Relaxed structures: amorphous Co56Hf18P14Fe12

A learned potential made each cell by melting and quenching, and DFT then relaxed it at 0 K.

A cell of the glass, with its volume free (56 Co, 12 Fe, 18 Hf and 14 P atoms), relaxed in r2SCAN:
100
Lattice="10.8367 0 0 0 10.8367 0 0 0 10.8367" pbc="T T T"
Co 9.694 2.23 0.039
Hf 10.54 4.868 0.008
Fe 2.292 6.329 0.296
Co 7.152 10.766 0.465
Hf 4.261 1.158 0.59
Co 1.415 2.912 0.689
Hf 5.134 6.102 0.74
Co 3.317 4.102 0.799
P 2.483 9.999 0.878
Co 8.637 6.392 1.041
Co 7.108 2.362 1.106
P 8.809 3.62 1.61
Co 0.731 0.884 1.652
Co 0.196 6.857 1.742
Fe 8.266 9.204 1.821
Fe 9.135 0.853 1.988
Hf 5.448 9.257 2.04
Co 7.005 4.817 2.238
Fe 5.18 3.201 2.299
Co 1.334 4.923 2.264
P 7.086 7.145 2.324
Hf 0.133 9.298 2.352
Hf 2.786 7.721 2.467
Co 6.693 0.704 2.675
Fe 10.703 2.892 2.692
Co 3.459 5.142 2.85
Co 9.69 5.133 2.94
Co 2.766 10.446 2.978
Hf 2.586 2.438 3.225
P 4.589 0.744 3.275
Co 9.141 7.563 3.396
Fe 5.236 6.574 3.544
Co 0.505 0.391 3.942
Hf 7.913 2.628 3.906
Co 0.677 7.138 4.117
P 5.964 4.376 4.188
Co 6.805 8.256 4.196
Hf 8.566 10.28 4.248
Co 7.626 5.756 4.504
Co 4.428 8.694 4.598
Co 5.13 2.247 4.746
Co 5.928 10.516 4.736
Fe 1.995 9.139 4.838
P 0.493 2.336 4.876
Fe 3.239 6.688 4.886
Co 4.017 4.398 5.025
Hf 1.306 4.805 5.016
P 9.729 5.986 4.974
Co 9.691 3.874 5.228
Co 10.583 9.04 5.295
Co 9.487 1.394 5.617
Co 2.507 2.567 5.795
Fe 8.494 7.71 5.837
Hf 3.668 0.279 5.948
Co 0.923 0.281 6.234
Co 6.652 3.803 6.168
Hf 5.644 6.314 6.29
P 7.132 9.357 6.307
P 1.658 7.183 6.396
Hf 6.826 1.093 6.565
Co 10.464 6.947 6.756
Co 3.473 8.264 6.847
P 8.558 3.025 6.857
Co 9.314 10.181 6.936
Co 0.181 2.676 7.029
Co 8.357 5.426 6.974
Co 3.005 5.582 7.14
Co 5.296 9.48 7.431
Hf 4.637 3.213 7.483
Co 0.902 8.986 7.522
P 2.028 3.656 7.644
Fe 10.816 4.938 7.871
Co 7.182 7.63 7.871
Co 2.313 1.431 7.965
Co 9.291 1.354 8.258
P 0.436 0.256 8.364
Fe 9.417 8.342 8.363
Co 4.905 0.872 8.514
Co 7.389 10.209 8.621
Co 6.546 5.23 8.697
Co 9.09 3.734 8.845
Fe 4.935 7.425 8.803
Co 2.621 7.222 8.901
Hf 2.981 9.935 8.95
Co 0.382 6.874 9.118
Co 8.814 6.189 9.183
Co 0.537 2.715 9.326
Co 4.25 5.172 9.307
Hf 7.122 1.972 9.482
Co 1.932 4.833 9.466
Co 3.116 2.69 9.693
P 5.507 10.109 9.955
Hf 9.557 10.45 10.306
Co 1.385 0.679 10.356
Hf 7.261 8.111 10.387
Co 7.737 4.45 10.635
Co 5.438 3.609 10.676
Co 1.249 8.53 10.665
P 9.946 7.802 10.781
Co 4.011 8.415 10.832

A cell of the glass, with its volume free (56 Co, 12 Fe, 18 Hf and 14 P atoms), relaxed in r2SCAN:
100
Lattice="10.8344 0 0 0 10.8344 0 0 0 10.8344" pbc="T T T"
P 9.882 9.316 0.197
Co 9.657 2.581 0.414
Co 3.246 3.4 0.358
Fe 2.55 7.484 0.454
P 5.509 8.949 0.743
P 7.634 1.903 0.763
Co 6.112 0.263 0.861
Co 4.746 5.372 0.943
Hf 0.464 0.802 1.044
Hf 3.597 0.997 1.017
Co 6.706 7.161 1.075
Fe 5.586 2.96 1.25
Fe 1.141 3.695 1.35
Co 8.795 0.019 1.487
P 2.06 9.486 1.495
Hf 0.123 6.902 1.715
Co 2.467 5.611 1.844
Co 8.6 6.03 1.928
P 9.975 4.313 1.986
Fe 8.655 8.421 1.954
Co 7.917 3.574 2.108
Co 4.136 9.675 2.283
Co 10.795 9.444 2.478
P 6.381 5.196 2.56
Co 1.999 2.07 2.709
Hf 4.504 7.175 2.746
Co 7.226 1.274 2.832
Co 9.87 2.168 2.906
Hf 3.832 3.85 3.095
Hf 6.57 9.646 3.092
Co 1.997 7.981 3.163
Fe 4.841 1.145 3.369
Co 2.268 10.58 3.45
Co 7.059 7.034 3.682
Co 6.274 3.333 3.863
Co 9.296 7.774 4.054
Hf 0.933 3.921 4.236
Hf 8.768 4.994 4.24
P 2.584 5.987 4.212
Hf 9.164 10.634 4.277
Co 0.636 1 4.441
P 8.148 2.369 4.416
Co 4.241 10.141 4.725
Co 2.919 1.765 4.827
Co 0.614 9.149 4.785
P 5.486 8.112 5.004
Fe 6.538 0.803 5.217
Fe 0.253 6.733 5.209
Co 10.034 2.511 5.413
P 4.964 2.752 5.426
Hf 5.648 5.428 5.412
Co 7.544 8.672 5.5
Hf 3.038 8.003 5.833
Co 2.066 10.551 5.936
Co 3.199 3.914 6.058
Co 7.61 3.662 6.223
Co 8.225 6.426 6.224
Co 9.699 8.644 6.296
Fe 10.163 4.63 6.556
Co 1.793 5.623 6.619
Co 5.712 9.799 6.66
Fe 10.469 10.808 6.773
Co 8.082 10.362 7.025
Hf 3.979 0.975 7.057
Hf 1.12 2.412 7.118
Co 5.455 7.496 7.223
Co 9.031 1.844 7.337
Co 1.071 8.568 7.44
Co 6.673 1.323 7.487
Co 5.331 3.346 7.578
Co 10.3 6.852 7.59
Fe 4.039 5.531 7.742
Co 6.554 5.456 7.954
P 1.576 10.632 8.079
Co 3.35 9.303 8.232
Hf 7.746 7.947 8.298
P 7.576 3.358 8.407
P 2.517 7.156 8.448
Co 2.912 3.572 8.529
Co 0.708 4.915 8.566
Co 8.896 5.336 8.563
Co 9.921 9.217 8.827
Co 9.842 3.23 8.98
Co 0.073 1.028 9.127
Hf 5.625 10.369 9.176
Co 2.612 1.012 9.488
P 4.35 2.218 9.484
Hf 8.492 0.508 9.557
Co 4.932 4.416 9.691
Fe 0.509 7.134 9.686
Co 6.402 2.235 9.837
Hf 4.93 7.142 9.783
Co 1.092 3.013 9.966
Co 2.503 5.475 10.138
Fe 1.218 9.554 10.179
Co 9.103 7.142 10.518
Co 10.353 4.96 10.644
Co 3.668 9.553 10.618
Hf 7.375 4.848 10.686
Co 7.567 9.102 10.651

A cell of the glass, with its volume free (56 Co, 12 Fe, 18 Hf and 14 P atoms), relaxed in r2SCAN:
100
Lattice="10.8387 0 0 0 10.8387 0 0 0 10.8387" pbc="T T T"
Co 7.322 1.05 0.006
Hf 2.088 10.066 0.042
P 2.604 1.838 0.051
P 9.476 1.474 0.271
Co 4.637 8.707 0.273
Hf 8.397 7.903 0.443
Co 10.029 5.835 0.492
P 1.313 5.583 0.722
Hf 4.128 5.657 0.726
Co 10.559 10.305 0.78
Co 10.43 3.311 0.995
Co 6.885 5.613 0.983
Hf 5.89 3.123 1.44
Fe 2.064 3.616 1.442
Co 8.453 10.354 1.511
P 8.657 4.436 1.703
Co 0.955 1.353 1.76
Fe 5.993 7.598 1.851
Hf 0.329 7.982 1.936
P 3.183 8.3 1.897
Hf 6.044 10.469 1.983
Co 8.307 2.039 2.098
Hf 3.486 1.203 2.438
Co 2.319 6.276 2.562
Co 8.754 6.465 2.609
Co 1.839 9.971 2.659
Co 3.858 3.887 2.955
Hf 0.097 5.028 3.197
Fe 8.05 8.684 3.177
Co 4.625 6.301 3.304
Hf 10.208 10.808 3.37
Co 10.484 2.539 3.545
P 1.899 2.908 3.635
Co 6.041 2.081 3.731
Co 8.07 4.067 3.747
Fe 6.793 6.309 3.838
Co 7.536 0.02 4.049
Co 5.825 8.549 4.11
Co 3.246 8.069 4.195
Co 5.152 0.013 4.323
P 8.417 2.005 4.273
P 1.245 7.142 4.443
Co 9.911 7.664 4.403
Fe 5.487 4.288 4.506
P 3.077 10.298 4.487
Co 1.468 0.916 4.555
Co 0.921 9.272 4.877
P 8.973 5.754 4.963
Hf 2.908 5.188 5.23
Co 9.166 9.667 5.362
Hf 3.794 2.019 5.54
Co 1.166 3.263 5.637
Co 0.192 5.742 5.705
Co 4.986 6.708 5.836
Co 6.633 2.568 5.977
Co 7.132 5.011 5.966
Hf 7.517 7.801 6.025
Co 4.468 9.109 6.119
Hf 9.551 3.431 6.164
Co 6.584 10.287 6.151
Co 10.632 0.422 6.317
Co 8.343 1.041 6.253
Co 2.334 7.488 6.538
Co 5.093 4.372 6.949
Hf 2.121 10.238 6.947
Hf 10.612 8.004 7.06
Co 8.93 5.757 7.382
Fe 1.12 4.818 7.52
P 4.665 0.04 7.592
Co 2.962 3.484 7.567
Fe 8.597 9.945 7.592
Co 0.838 2.136 7.672
Co 5.075 2.221 7.832
Co 6.429 6.176 7.898
Co 7.478 3.652 8.054
Fe 6.022 8.812 8.086
Co 6.938 0.745 8.269
Co 9.282 1.499 8.395
Hf 3.732 6.16 8.385
Co 8.171 7.928 8.649
Co 2.764 1.216 8.685
P 1.84 8.209 8.748
Fe 0.136 10.432 8.715
Co 3.82 9.196 8.948
Hf 10.021 3.879 9.226
P 9.831 6.571 9.219
Co 1.047 6.101 9.445
Co 7.946 5.643 9.639
P 6.328 2.572 9.651
Fe 4.074 3.319 9.794
Fe 1.788 3.821 9.817
Co 5.842 4.749 9.772
Fe 8.911 10.283 9.858
Co 0.541 1.55 10.047
Co 6.038 7.163 10.039
Co 10.829 8.357 10.023
Hf 4.828 0.556 10.195
Co 6.674 9.549 10.272
Co 8.034 3.448 10.72
Co 2.453 7.44 10.812
